Relaxed structures from a DFT study of interstitial H in amorphous In-W oxide (In:W = 14:1)

They can include metastable forms and reference structures, such as a clean host or a free molecule. Learned potentials proposed many of the starting structures, and made any amorphous part.

A periodic cell (HIn56O96W4, charge +1), relaxed in r2SCAN:
157
Lattice="12.7954 0 0 0 12.7954 0 0 0 12.7954" pbc="T T T"
O 0.281 8.348 0.244
O 7.423 2.419 0.301
O 5.087 12.535 0.283
O 1.741 1.636 0.448
In 9.495 1.777 0.366
O 0.208 5.013 0.546
O 8.243 12.627 0.495
O 9.92 9.949 0.568
O 3.89 9.949 0.791
In 1.498 9.983 0.79
In 1.424 6.681 0.979
In 11.185 8.377 1.034
O 4.687 2.452 1.183
O 5.542 6.96 1.201
O 10.93 0.286 1.308
In 0.312 0.373 1.315
In 5.127 4.657 1.28
In 6.533 0.834 1.393
In 1.588 3.428 1.455
In 11.112 4.479 1.522
O 7.303 4.928 1.541
O 2.88 5.091 1.527
O 9.994 6.535 1.559
In 8.059 10.716 1.696
O 12.462 2.724 1.837
In 7.738 6.921 1.901
O 1.865 11.653 1.928
O 9.675 2.98 2.071
O 2.215 8.269 2.099
In 4.34 8.331 2.118
In 4.283 11.543 2.144
O 11.708 10.592 2.545
O 6.368 11.762 2.571
O 7.842 8.837 2.664
In 7.869 3.488 2.92
O 11.925 8.118 3.011
O 3.533 0.363 3.224
O 6.694 1.749 3.351
In 4.435 2.223 3.365
O 5.019 4.313 3.356
O 8.914 11.726 3.39
In 10.756 12.575 3.368
O 0.061 0.489 3.452
O 2.357 3.122 3.518
O 4.025 9.863 3.534
O 11.448 4.82 3.575
In 10.482 6.763 3.631
In 3.058 5.169 3.698
In 12.014 2.568 3.837
O 1.273 6.338 3.947
O 3.901 7.108 3.976
In 1.818 12.233 4.068
O 8.453 6.571 4.159
In 2.052 8.285 4.217
W 11.934 9.841 4.159
O 0.997 10.131 4.246
In 7.379 12.519 4.531
O 10.426 1.49 4.567
In 8.104 8.747 4.801
O 10.219 8.931 4.788
O 8.092 3.759 4.956
O 11.428 11.273 5.066
O 5.415 12.28 5.098
O 6.134 8.298 5.194
In 5.224 10.214 5.172
In 12.763 5.509 5.268
O 0.16 3.38 5.477
O 4.514 2.225 5.565
In 5.107 6.657 5.603
In 2.249 2.848 5.696
O 10.873 6.379 5.71
O 12.413 8.484 5.701
O 7.379 10.574 5.68
O 1.985 0.745 5.79
O 3.076 4.804 5.842
In 6.563 2.75 5.95
In 9.002 5.343 5.932
O 3.078 11.208 5.906
H 4.657 4.442 6.109
O 7.932 1.084 6.183
O 5.617 4.714 6.243
O 2.22 8.601 6.364
In 4.178 0.326 6.477
In 9.966 1.762 6.537
O 8.992 7.849 6.746
W 10.855 8.264 6.684
O 10.298 3.868 7.005
O 0.52 5.469 7.276
O 4.669 9.928 7.297
W 2.689 10.037 7.316
O 10.799 9.872 7.429
O 11.873 1.326 7.534
O 4.454 6.731 7.558
In 1.071 0.529 7.689
In 12.396 3.594 7.66
In 2.563 5.621 7.734
O 1.579 2.815 7.76
O 7.965 5.38 7.761
In 6.827 10.769 7.757
O 5.795 12.64 7.903
O 1.396 11.169 7.988
O 6.578 2.859 8.083
O 11.277 7.323 8.2
O 3.263 0.765 8.353
O 8.491 11.83 8.381
In 7.555 0.961 8.465
In 5.876 4.83 8.472
O 6.919 8.919 8.619
O 9.425 1.861 8.672
In 8.182 7.274 8.751
In 4.971 8.242 8.917
In 9.326 4.003 8.979
O 2.988 9.277 8.98
O 3.832 4.312 9.06
In 10.071 10.774 9.169
O 2.341 6.571 9.516
In 2.595 2.479 9.571
O 11.544 3.399 9.627
In 11.345 1.191 9.668
O 6.298 6.503 9.724
In 4.75 0.177 9.761
O 0.833 0.959 9.795
O 9.58 8.665 9.769
O 9.676 6.011 9.874
O 11.688 11.826 9.97
O 12.513 8.733 10.123
W 11.284 7.444 10.157
O 5.654 11.149 10.31
O 6.79 0.904 10.485
O 12.372 6.09 10.505
O 7.886 4.047 10.592
In 1.836 8.181 10.626
In 1.026 11.813 10.679
O 4.354 2.095 10.859
In 3.164 5.239 10.952
O 4.65 8.428 10.979
O 9.173 11.079 11.049
O 1.703 3.728 11.057
O 3.123 12.368 11.118
In 6.353 2.851 11.348
In 12.462 4.191 11.355
O 2.022 10.036 11.473
In 7.246 11.867 11.538
O 10.522 1.035 11.557
In 4.212 10.424 11.612
In 8.958 5.414 11.821
In 5.797 6.949 11.818
In 8.75 9.052 11.771
O 5.11 4.861 11.933
O 10.548 7.62 11.859
O 2.627 6.882 12.121
O 10.499 4.113 12.326
In 10.735 11.817 12.325
O 7.855 7.104 12.363
In 3.601 1.123 12.61
O 0.064 11.662 12.582
O 7.102 10.011 12.65

A periodic cell (HIn56O96W4, charge +1), relaxed in HSE06:
157
Lattice="12.7954 0 0 0 12.7954 0 0 0 12.7954" pbc="T T T"
O 7.41 2.396 0.286
O 0.267 8.364 0.298
O 5.057 12.574 0.333
In 9.48 1.747 0.374
O 1.74 1.645 0.472
O 0.214 5 0.541
O 8.235 12.623 0.493
O 9.942 9.954 0.564
In 1.517 9.97 0.798
O 3.87 9.952 0.786
In 1.419 6.681 0.944
In 11.171 8.374 1.053
O 4.645 2.493 1.186
O 5.542 6.992 1.198
O 10.943 0.289 1.313
In 0.325 0.363 1.326
In 5.1 4.672 1.286
In 6.536 0.825 1.397
In 1.585 3.433 1.477
In 11.115 4.467 1.525
O 2.846 5.109 1.549
O 7.257 4.938 1.595
O 9.997 6.538 1.572
In 8.071 10.714 1.704
O 12.465 2.741 1.869
In 7.743 6.919 1.886
O 1.85 11.638 1.937
O 9.648 2.99 2.033
O 2.215 8.242 2.105
In 4.323 8.328 2.125
In 4.294 11.546 2.14
O 11.668 10.601 2.587
O 6.381 11.755 2.568
O 7.904 8.823 2.652
In 7.865 3.485 2.918
O 11.889 8.135 3.036
O 3.543 0.353 3.233
O 6.683 1.759 3.32
In 4.422 2.229 3.357
O 4.969 4.319 3.352
O 8.914 11.772 3.375
In 10.767 12.58 3.372
O 0.074 0.483 3.452
O 2.346 3.122 3.532
O 4.071 9.873 3.503
O 11.435 4.816 3.578
In 10.487 6.75 3.636
In 3.035 5.171 3.717
In 12.04 2.557 3.853
O 1.253 6.32 4.009
O 3.864 7.114 4.001
In 1.829 12.23 4.069
O 8.476 6.568 4.176
In 2.003 8.258 4.215
W 11.917 9.851 4.185
O 0.98 10.114 4.241
In 7.381 12.516 4.527
O 10.458 1.487 4.58
In 8.107 8.722 4.788
O 10.211 8.954 4.824
O 8.074 3.766 4.947
O 6.134 8.288 5.138
O 11.437 11.279 5.09
O 5.443 12.268 5.124
In 5.238 10.21 5.15
In 12.733 5.486 5.299
O 0.162 3.37 5.488
O 4.536 2.209 5.558
In 5.094 6.68 5.603
In 2.251 2.837 5.702
O 10.866 6.384 5.72
O 12.391 8.497 5.717
O 7.388 10.555 5.655
O 1.998 0.742 5.799
O 3.081 4.775 5.857
In 9.006 5.329 5.928
O 3.096 11.209 5.881
In 6.563 2.76 5.953
H 4.657 4.461 6.106
O 7.939 1.092 6.172
O 5.612 4.737 6.239
O 2.213 8.623 6.349
In 4.195 0.323 6.479
In 9.976 1.756 6.54
W 10.84 8.276 6.693
O 8.989 7.864 6.754
O 10.303 3.854 7.006
O 0.527 5.428 7.289
O 4.673 9.921 7.258
W 2.705 10.044 7.286
O 11.877 1.321 7.549
O 4.441 6.75 7.543
O 10.795 9.864 7.454
In 1.082 0.528 7.693
In 12.404 3.567 7.678
In 2.567 5.614 7.727
In 6.853 10.758 7.713
O 1.583 2.788 7.761
O 7.978 5.38 7.75
O 1.422 11.175 7.934
O 5.804 12.611 7.918
O 6.587 2.863 8.073
O 11.263 7.33 8.2
O 3.294 0.77 8.359
In 7.556 0.949 8.449
O 8.492 11.816 8.38
In 5.881 4.832 8.456
O 6.906 8.919 8.592
O 9.419 1.857 8.662
In 8.175 7.278 8.741
In 4.971 8.242 8.907
In 9.317 3.996 8.963
O 3.007 9.299 8.956
O 3.842 4.319 9.052
In 10.075 10.784 9.179
O 2.352 6.581 9.489
In 2.622 2.485 9.555
O 11.549 3.382 9.634
In 11.344 1.188 9.676
O 6.303 6.498 9.703
In 4.757 0.165 9.773
O 0.845 0.946 9.787
O 9.571 8.662 9.779
O 9.667 6.012 9.854
O 11.688 11.835 9.972
W 11.271 7.443 10.149
O 12.513 8.706 10.122
O 5.64 11.162 10.376
O 6.804 0.884 10.469
O 12.337 6.085 10.492
O 7.896 4.036 10.591
In 1.838 8.198 10.574
In 1.033 11.844 10.716
O 4.378 2.092 10.86
In 3.156 5.255 10.932
O 1.707 3.74 11.015
O 4.664 8.422 10.966
O 9.19 11.077 11.055
O 3.124 12.379 11.138
In 6.382 2.817 11.33
In 12.47 4.202 11.348
O 2.005 10.034 11.465
In 7.269 11.852 11.535
O 10.509 1.032 11.561
In 4.182 10.408 11.61
In 8.977 5.418 11.786
In 5.805 6.947 11.811
In 8.775 9.05 11.783
O 5.074 4.907 11.944
O 10.551 7.623 11.853
O 2.574 6.893 12.076
O 10.519 4.157 12.324
In 10.746 11.822 12.328
O 7.859 7.082 12.354
In 3.599 1.153 12.614
O 0.063 11.683 12.586
O 7.146 10.011 12.658

A periodic cell (In56O96W4), relaxed in r2SCAN:
156
Lattice="12.7954 0 0 0 12.7954 0 0 0 12.7954" pbc="T T T"
In 9.495 1.787 0.312
O 7.41 2.421 0.266
O 0.259 8.378 0.262
O 5.099 12.564 0.272
O 1.749 1.63 0.401
O 0.237 4.997 0.548
O 8.259 12.645 0.472
O 9.902 9.988 0.592
In 1.518 9.989 0.757
O 3.909 9.966 0.758
In 1.414 6.7 0.946
In 11.175 8.429 1.091
O 4.648 2.498 1.161
O 5.553 6.972 1.175
O 10.959 0.287 1.296
In 0.337 0.371 1.306
In 5.143 4.674 1.257
In 6.551 0.848 1.376
In 1.639 3.424 1.411
In 11.165 4.426 1.533
O 7.342 4.929 1.495
O 2.893 5.117 1.483
O 9.979 6.521 1.527
In 8.062 10.739 1.697
O 12.524 2.698 1.856
In 7.726 6.94 1.89
O 1.87 11.643 1.923
O 9.685 2.959 2.022
O 2.22 8.282 2.064
In 4.344 8.344 2.096
In 4.29 11.561 2.123
O 11.645 10.547 2.574
O 6.372 11.783 2.554
O 7.812 8.857 2.662
In 7.914 3.5 2.908
O 11.875 8.078 3.046
O 3.533 0.389 3.187
O 6.684 1.785 3.314
In 4.447 2.253 3.334
O 5.034 4.365 3.341
O 8.902 11.784 3.383
In 10.773 12.571 3.361
O 0.094 0.449 3.451
O 2.378 3.14 3.489
O 4.003 9.884 3.512
O 11.48 4.807 3.562
In 3.024 5.197 3.645
In 10.431 6.695 3.623
In 12.141 2.531 3.869
O 1.253 6.37 3.937
O 3.895 7.12 3.909
O 8.393 6.54 4.112
In 1.854 12.219 4.077
In 2.071 8.301 4.194
W 11.889 9.805 4.199
O 0.956 10.102 4.25
In 7.358 12.527 4.545
O 10.518 1.485 4.562
In 8.034 8.7 4.809
O 10.16 8.912 4.801
O 8.321 3.615 4.932
O 11.401 11.254 5.084
O 5.387 12.246 5.065
O 6.06 8.233 5.184
In 5.22 10.164 5.16
In 12.731 5.556 5.266
O 4.544 2.261 5.531
O 0.254 3.433 5.462
In 5.103 6.449 5.489
In 2.36 2.93 5.703
O 10.787 6.345 5.702
O 12.355 8.441 5.723
O 7.356 10.557 5.677
O 2.026 0.814 5.764
O 3.167 4.907 5.779
In 6.556 2.884 5.906
O 3.028 11.237 5.876
In 8.785 5.368 5.973
O 7.9 1.123 6.159
O 6.313 4.984 6.18
In 4.202 0.353 6.446
O 2.198 8.635 6.36
In 9.923 1.893 6.468
O 8.91 7.786 6.733
W 10.783 8.197 6.687
O 10.35 3.912 7.018
O 0.543 5.509 7.261
O 4.647 9.966 7.273
W 2.685 10.068 7.304
O 10.707 9.814 7.422
O 11.902 1.382 7.497
O 4.52 6.678 7.503
In 12.423 3.617 7.625
In 1.099 0.587 7.656
O 1.628 2.883 7.743
In 2.605 5.625 7.685
In 6.817 10.772 7.763
O 5.798 12.647 7.871
O 8.156 5.367 7.97
O 1.418 11.219 8.017
O 6.518 2.874 8.052
O 11.201 7.28 8.221
O 3.286 0.803 8.325
In 5.907 4.901 8.324
In 7.556 1 8.405
O 8.473 11.843 8.391
O 9.435 1.883 8.639
O 6.891 8.917 8.607
In 8.188 7.292 8.818
In 4.949 8.199 8.872
O 3.863 4.332 9.032
O 2.995 9.3 8.964
In 9.444 4.027 9.052
In 10.069 10.786 9.151
O 2.43 6.627 9.45
In 2.635 2.52 9.547
In 11.356 1.199 9.615
O 11.588 3.421 9.623
In 4.768 0.195 9.731
O 6.306 6.499 9.713
O 0.854 0.988 9.768
O 9.554 8.676 9.782
O 11.702 11.841 9.915
O 9.76 6.026 10.042
O 12.507 8.747 10.04
W 11.279 7.442 10.195
O 5.671 11.167 10.289
O 6.807 0.92 10.441
O 12.442 6.148 10.57
In 1.792 8.191 10.564
In 1.039 11.826 10.626
O 7.983 4.018 10.664
O 4.375 2.107 10.837
In 3.2 5.281 10.904
O 4.675 8.43 10.947
O 1.742 3.761 11.045
O 9.2 11.096 11.043
O 3.142 12.369 11.085
In 6.372 2.875 11.29
In 12.499 4.212 11.348
O 2.021 10.037 11.439
O 10.541 1.038 11.519
In 7.266 11.891 11.508
In 4.215 10.415 11.564
In 5.831 6.962 11.789
In 8.76 9.08 11.783
O 5.126 4.885 11.913
In 8.962 5.378 11.945
O 10.603 7.752 11.884
O 2.58 6.905 12.068
O 10.551 4.08 12.339
In 10.754 11.834 12.316
O 7.878 7.127 12.363
O 0.083 11.675 12.547
In 3.617 1.134 12.577
O 7.106 10.044 12.638

A periodic cell (HIn56O96W4, charge -1), relaxed in r2SCAN:
157
Lattice="12.7954 0 0 0 12.7954 0 0 0 12.7954" pbc="T T T"
O 1.569 1.525 0.238
O 8.279 0.15 0.28
O 6.756 2.643 0.328
O 5.067 12.639 0.298
O 0.27 8.23 0.355
O 3.981 9.904 0.646
O 0.366 4.694 0.722
O 9.799 10.104 0.674
In 1.614 9.809 0.773
In 5.213 4.412 1.041
O 5.605 6.856 1.054
In 11.193 8.608 1.146
O 4.042 2.509 1.206
O 7.618 5.051 1.245
In 1.385 6.509 1.192
In 0.367 0.192 1.307
O 11.063 0.251 1.433
In 6.608 0.822 1.363
In 1.868 3.228 1.441
O 3.061 5.037 1.459
O 9.76 6.971 1.47
In 11.356 3.749 1.745
O 9.447 2.788 1.775
In 8.014 10.689 1.77
O 1.951 11.519 1.823
In 7.624 7.048 1.902
O 2.365 8.196 2.044
In 4.49 8.307 1.973
In 4.306 11.504 2.012
O 0.064 2.431 2.315
O 6.377 11.829 2.524
O 11.679 10.374 2.552
In 7.812 3.596 2.757
O 7.412 8.925 2.768
O 5.455 4.089 3.139
O 11.942 7.95 3.082
O 3.51 0.242 3.22
In 4.432 2.086 3.313
O 6.7 1.7 3.394
O 11.384 4.92 3.409
O 4.086 9.848 3.447
O 8.87 11.759 3.418
In 10.772 12.477 3.398
In 10.318 6.681 3.496
O 0.184 12.782 3.483
O 2.57 3.131 3.625
In 3.28 5.123 3.551
O 1.403 6.228 3.646
O 4.314 6.913 3.649
O 8.297 6.563 4.084
In 2.317 8.152 4.146
In 1.959 11.925 4.109
W 11.976 9.642 4.198
O 1.043 9.901 4.226
In 12.79 1.876 4.348
In 7.304 12.491 4.565
O 10.773 1.368 4.676
O 8.394 3.695 4.762
O 10.152 8.828 4.761
In 8.018 8.693 4.856
In 12.739 5.559 4.98
O 11.452 11.102 5.049
O 5.327 12.177 5.072
In 5.179 10.069 5.186
O 6.105 8.216 5.442
In 6.591 2.893 5.503
O 0.328 3.549 5.457
In 5.142 6.443 5.522
O 1.722 1.024 5.646
O 4.566 2.238 5.55
O 10.794 6.317 5.616
O 3.292 5.045 5.738
H 3.072 8.037 5.691
O 12.362 8.357 5.749
O 7.329 10.576 5.704
In 2.481 3.083 5.822
In 8.855 5.356 5.995
O 2.804 11.382 6.043
O 7.835 1.277 6.201
O 6.289 4.838 6.219
In 4.206 0.335 6.454
In 9.952 1.97 6.455
O 8.881 7.699 6.704
W 10.775 8.108 6.673
O 10.323 3.974 7.03
O 0.577 5.662 7.059
O 1.729 8.908 7.235
O 4.567 9.992 7.216
O 10.634 9.72 7.411
O 11.906 1.57 7.485
O 4.555 6.694 7.526
In 12.412 3.813 7.59
W 2.61 10.311 7.644
In 1.069 0.741 7.673
In 2.558 5.85 7.661
O 1.609 3.022 7.766
In 6.728 10.796 7.799
O 5.781 12.732 7.883
O 8.193 5.366 8.022
O 3.252 0.884 8.241
O 11.093 7.175 8.224
In 5.822 4.922 8.314
O 1.376 11.494 8.376
O 8.415 11.873 8.371
In 7.54 1.064 8.457
O 9.418 1.954 8.634
O 6.799 8.939 8.632
O 6.518 3.032 8.84
In 8.113 7.336 8.78
In 4.844 8.228 8.903
O 3.747 4.454 8.984
In 10.053 10.842 9.114
In 9.438 4.073 9.193
O 3.277 9.812 9.273
O 2.553 6.95 9.437
In 11.372 1.332 9.619
In 2.56 2.605 9.578
O 11.6 3.577 9.639
In 4.694 0.193 9.724
O 6.341 6.46 9.687
O 11.651 12.004 9.69
O 0.836 1.131 9.802
O 9.473 8.686 9.753
O 12.354 8.798 9.923
O 9.792 6.009 10.245
W 11.154 7.469 10.211
O 5.636 11.175 10.27
O 6.783 0.901 10.478
In 0.909 11.857 10.592
O 12.487 6.3 10.678
O 4.247 2.054 10.791
In 1.419 8.043 10.795
In 3.187 5.411 10.858
In 6.277 2.961 10.984
O 1.731 3.906 11.001
O 4.685 8.32 10.985
O 9.204 11.148 11.035
O 3.067 12.287 11.039
O 8.347 3.751 11.121
In 12.53 4.32 11.44
In 4.057 10.303 11.374
O 10.511 1.212 11.522
O 1.867 9.947 11.469
In 7.212 11.897 11.492
In 5.923 6.896 11.73
O 5.131 4.832 11.752
In 8.753 9.168 11.801
O 10.622 7.958 11.89
O 2.383 6.79 12.158
In 9.095 5.514 12.332
O 7.902 7.259 12.252
O 12.689 11.675 12.439
In 3.486 1.044 12.509
O 10.697 4.173 12.548
In 10.558 12.063 12.45
In 9.072 2.248 12.574
O 7.105 10.15 12.695

A periodic cell (HIn56O96W4, charge -1), relaxed in HSE06:
157
Lattice="12.7954 0 0 0 12.7954 0 0 0 12.7954" pbc="T T T"
O 8.244 0.276 0.198
O 1.512 1.513 0.261
O 5.003 12.685 0.345
O 6.588 2.727 0.366
O 0.273 8.259 0.43
O 4.004 9.88 0.647
O 0.349 4.697 0.715
O 9.817 10.153 0.661
In 1.692 9.765 0.776
In 5.081 4.346 1.001
O 5.647 6.868 1.056
O 3.909 2.501 1.218
O 7.784 5.101 1.234
In 1.371 6.508 1.162
In 11.217 8.688 1.201
In 0.369 0.131 1.29
In 6.592 0.844 1.326
O 11.075 0.23 1.411
In 1.804 3.217 1.472
O 3.007 5.036 1.48
O 9.778 7.158 1.56
O 9.426 2.783 1.758
In 11.319 3.79 1.769
In 8.023 10.662 1.792
O 1.955 11.488 1.815
In 7.666 7.065 1.889
O 2.407 8.148 2.047
In 4.522 8.278 2.002
In 4.317 11.495 2.014
O 0.016 2.489 2.362
O 6.396 11.84 2.479
O 11.6 10.398 2.635
In 7.758 3.603 2.69
O 7.414 8.919 2.786
O 5.466 4.059 3.057
O 3.522 0.214 3.243
O 11.992 8.008 3.15
In 4.41 2.074 3.299
O 6.67 1.682 3.367
O 11.359 4.982 3.406
O 4.149 9.836 3.418
O 8.867 11.788 3.394
In 10.777 12.459 3.376
In 10.344 6.764 3.53
O 0.191 12.793 3.451
O 2.579 3.14 3.64
In 3.242 5.134 3.567
O 1.387 6.236 3.693
O 4.332 6.869 3.669
O 8.337 6.587 4.132
In 2.283 8.15 4.135
In 1.95 11.953 4.123
O 1.05 9.925 4.235
W 11.989 9.664 4.268
In 12.756 1.862 4.356
In 7.29 12.5 4.512
O 10.763 1.323 4.691
O 8.319 3.741 4.696
O 10.162 8.855 4.811
In 8.022 8.671 4.871
In 12.723 5.538 4.996
O 11.487 11.13 5.099
O 5.354 12.152 5.084
In 5.196 10.048 5.171
O 4.566 2.214 5.532
In 6.582 2.901 5.478
O 0.313 3.535 5.451
In 5.136 6.439 5.546
O 6.109 8.202 5.452
O 1.671 1.022 5.632
O 10.816 6.343 5.645
H 3.115 8.111 5.638
O 3.271 5.029 5.749
O 7.344 10.568 5.671
In 2.47 3.065 5.811
O 12.357 8.409 5.81
In 8.908 5.329 5.959
O 2.817 11.416 6.055
O 7.824 1.304 6.199
O 6.214 4.801 6.252
In 4.258 0.324 6.463
In 9.959 1.918 6.472
O 8.896 7.737 6.731
W 10.769 8.127 6.714
O 10.333 3.926 6.984
O 0.575 5.621 7.064
O 1.77 8.933 7.204
O 4.583 10.011 7.193
O 11.914 1.546 7.489
O 4.533 6.708 7.539
O 10.635 9.728 7.453
In 12.416 3.781 7.58
W 2.645 10.319 7.631
In 1.088 0.724 7.663
O 1.613 2.989 7.75
In 2.551 5.83 7.654
In 6.779 10.793 7.739
O 5.798 12.705 7.905
O 8.235 5.364 7.972
O 3.28 0.875 8.23
O 11.082 7.187 8.248
In 5.803 4.913 8.329
O 1.412 11.487 8.378
O 8.421 11.882 8.374
In 7.529 1.074 8.458
O 9.412 1.947 8.627
O 6.824 8.951 8.605
In 8.13 7.323 8.777
O 6.527 3.054 8.892
In 4.891 8.244 8.884
O 3.736 4.449 8.978
In 10.056 10.86 9.118
In 9.437 4.062 9.162
O 3.308 9.796 9.25
O 2.496 6.907 9.425
In 11.399 1.322 9.602
In 2.566 2.598 9.561
O 11.589 3.564 9.623
In 4.688 0.175 9.74
O 6.374 6.448 9.675
O 11.665 11.999 9.671
O 0.854 1.119 9.778
O 9.471 8.668 9.784
O 12.361 8.757 9.941
O 9.762 5.995 10.239
W 11.144 7.461 10.242
O 5.623 11.184 10.336
O 6.758 0.89 10.463
In 0.922 11.859 10.579
O 12.428 6.264 10.69
In 1.435 8.056 10.749
O 4.224 2.037 10.798
In 3.149 5.407 10.839
In 6.273 2.93 11.009
O 1.709 3.894 10.969
O 4.698 8.295 10.957
O 9.22 11.151 11.032
O 3.054 12.275 11.043
O 8.362 3.684 11.133
In 12.519 4.3 11.437
In 4.06 10.275 11.377
O 10.579 1.196 11.505
O 1.889 9.922 11.471
In 7.245 11.901 11.469
O 5.082 4.865 11.745
In 5.932 6.889 11.731
In 8.782 9.165 11.823
O 10.642 7.958 11.909
O 2.331 6.785 12.126
O 7.917 7.255 12.233
In 9.054 5.465 12.272
O 12.696 11.665 12.402
In 10.594 12.053 12.422
In 3.423 1.042 12.504
In 9.178 2.241 12.56
O 10.695 4.172 12.555
O 7.157 10.183 12.7

A periodic cell (In56O96W4), relaxed in r2SCAN:
156
Lattice="12.7954 0 0 0 12.7954 0 0 0 12.7954" pbc="T T T"
O 1.615 1.588 0.23
O 6.941 2.546 0.317
O 0.256 8.281 0.282
O 5.077 12.673 0.299
O 8.302 0 0.36
O 0.386 4.769 0.715
In 1.544 9.908 0.699
O 3.935 9.937 0.666
O 9.802 10.071 0.672
In 1.378 6.593 1.13
In 11.178 8.574 1.131
O 4.085 2.645 1.198
In 5.166 4.596 1.205
O 5.554 6.932 1.19
In 0.388 0.261 1.271
O 7.482 5.043 1.337
O 11.087 0.29 1.364
In 6.638 0.801 1.398
In 1.887 3.298 1.447
O 9.773 6.854 1.451
O 3 5.17 1.581
In 11.4 3.83 1.743
In 8.026 10.749 1.737
O 9.543 2.787 1.774
O 1.953 11.578 1.805
In 7.637 7.073 1.937
In 4.349 8.352 2.045
In 4.288 11.554 2.004
O 2.243 8.273 2.071
O 0.078 2.474 2.269
O 6.362 11.814 2.54
O 11.624 10.444 2.559
In 7.934 3.577 2.746
O 7.522 8.971 2.772
O 11.882 8.012 3.067
O 3.515 0.337 3.162
O 6.678 1.857 3.347
In 4.399 2.192 3.32
O 5.227 4.276 3.32
In 10.78 12.588 3.349
O 0.163 0.057 3.437
O 8.884 11.867 3.381
O 11.427 4.927 3.459
In 10.338 6.669 3.505
O 3.993 9.919 3.497
O 2.485 3.164 3.643
In 3.144 5.205 3.682
O 1.344 6.37 3.919
O 4.012 7.135 3.915
O 8.314 6.597 4.094
In 1.948 12.027 4.052
In 2.169 8.288 4.222
W 11.893 9.736 4.2
O 0.97 10.007 4.236
In 0.009 1.959 4.311
In 7.423 12.539 4.647
O 10.783 1.454 4.651
O 8.422 3.731 4.761
O 10.149 8.888 4.8
In 8.023 8.709 4.868
O 5.424 12.309 5.004
In 12.691 5.573 5.135
In 5.301 10.203 5.07
O 11.39 11.194 5.054
O 6.066 8.268 5.363
In 6.595 2.927 5.452
O 0.32 3.567 5.522
In 5.192 6.437 5.53
O 1.66 1.041 5.609
O 4.57 2.261 5.564
O 10.766 6.36 5.642
O 7.374 10.609 5.732
In 2.48 3.044 5.848
O 3.302 5 5.818
O 12.352 8.427 5.779
O 2.894 11.49 5.885
In 8.848 5.37 6.036
O 7.873 1.322 6.19
O 6.362 4.861 6.24
O 2.345 8.752 6.399
In 4.299 0.344 6.461
In 9.991 1.995 6.461
O 8.856 7.736 6.708
W 10.762 8.152 6.684
O 10.336 3.995 7.068
O 4.665 10.345 7.12
O 0.564 5.655 7.199
W 2.76 10.22 7.332
O 10.618 9.755 7.437
O 11.932 1.531 7.501
O 4.583 6.646 7.516
In 1.084 0.625 7.624
In 12.438 3.768 7.652
In 2.584 5.733 7.715
O 1.641 3.008 7.793
O 5.848 0.016 7.902
In 6.728 10.818 7.864
O 8.205 5.401 8.078
O 1.417 11.277 8.072
O 3.253 0.821 8.221
O 11.064 7.199 8.228
In 5.858 4.904 8.344
O 8.425 11.876 8.414
In 7.582 1.093 8.494
O 9.46 1.95 8.64
O 6.672 8.903 8.556
In 8.049 7.378 8.753
O 6.595 3.057 8.922
O 3.799 4.402 9.03
In 4.791 8.069 9.006
O 3.219 9.58 8.976
In 10.067 10.84 9.138
In 9.45 4.061 9.22
O 2.637 6.907 9.45
In 11.407 1.288 9.619
In 2.563 2.541 9.585
In 4.724 0.204 9.724
O 11.629 3.523 9.673
O 11.716 11.947 9.694
O 0.885 1.016 9.753
O 6.303 6.463 9.751
O 9.424 8.648 9.764
O 12.356 8.781 9.921
W 11.142 7.455 10.206
O 5.644 11.157 10.223
O 9.888 5.95 10.286
O 6.809 0.887 10.513
In 0.949 11.775 10.557
O 12.539 6.329 10.671
O 4.279 2.061 10.792
In 1.426 8 10.762
In 3.22 5.345 10.896
O 1.738 3.869 11.002
O 9.227 11.109 11.045
O 3.101 12.28 11.036
In 6.322 2.96 11.064
O 4.684 8.353 11.059
O 8.387 3.769 11.154
In 12.544 4.349 11.431
O 1.924 9.925 11.367
In 4.095 10.326 11.4
O 10.485 1.13 11.487
In 7.235 11.881 11.49
In 5.897 6.914 11.82
In 8.734 9.137 11.811
O 5.14 4.858 11.873
O 10.6 7.947 11.885
O 2.429 6.788 12.141
O 7.881 7.223 12.324
In 9.12 5.504 12.352
In 3.524 1.096 12.523
O 10.731 4.162 12.547
O 12.765 11.613 12.459
In 10.593 11.999 12.455
In 9.123 2.203 12.59
O 7.082 10.121 12.669
